Computed properties of CdTlSbS (R3m)

CdTlSbS was modelled from CdInSbS (R3m; itself a constructed crystal) by replacing In by Tl.

Method
The geometry is from PBEsol (VASP, 450 eV cutoff) under symmetry constraints. Values from the machine-learned potential MACE-MPA-0, r2SCAN (GPAW) and BEEF-vdW (VASP) follow a separate relaxation.

Computing times, on virtual CPUs of a shared Intel Xeon server
Method | k-points | One run
PBEsol (VASP) | 10×10×10 | not given
BEEF-vdW (VASP) | 10×10×10 | not given
r2SCAN (GPAW) | 10×10×10 | 9 min on 8 CPUs
HSE06 (VASP) | 10×10×10 | not given
MACE-MPA-0 | n/a | under 1 s on 1 CPU
One run is the wall time to compute the 4-atom cell from scratch, at fixed geometry with those k-points, plus any analysis of its bands, orbitals and charges, which differs between methods. HSE06 (VASP) takes its exact exchange from every second k-point along each axis.

The formation energy's elemental references include the S8 molecule. BEEF-vdW is a GGA with nonlocal correlation for dispersion forces, fitted with surface chemistry in mind. The density of states is a broadened average over interpolated bands, and can be 20% or more from the value at the Fermi level itself.

Structure
The crystal is trigonal (R3m). Its primitive cell in POSCAR format:
CdTlSbS
1.0
4.4552 0 0
-2.2276 -3.8583 0
0 2.5722 -7.1648
S Cd Tl Sb
1 1 1 1
Direct
0.3674 0.7348 0.1022
0.0023 0.0047 0.007
0.4894 0.9789 0.4683
0.872 0.744 0.6161

Properties
Property | PBEsol | MACE-MPA-0 | r2SCAN | BEEF-vdW
Formation energy (eV/atom) | −0.106 | −0.163 | −0.252 | −0.140
Volume per atom (Å³) | 30.79 | 32.47 | 31.27 | 33.63
Bulk modulus (GPa) | 44 | 39 | n/a | n/a
Density of states at E_F (states/eV per atom) | 0.08 | n/a | 0.04 | 0.08
Shear modulus (GPa) | 14 | 12 | n/a | n/a
Debye temperature from elasticity (K) | 161 | 149 | n/a | n/a
Highest phonon at Γ (cm⁻¹) | 229 | 207 | n/a | n/a

It has no band gap in PBEsol. It has none in HSE06 either.

Stability
At 0 K, PBEsol finds no imaginary vibration at the zone centre.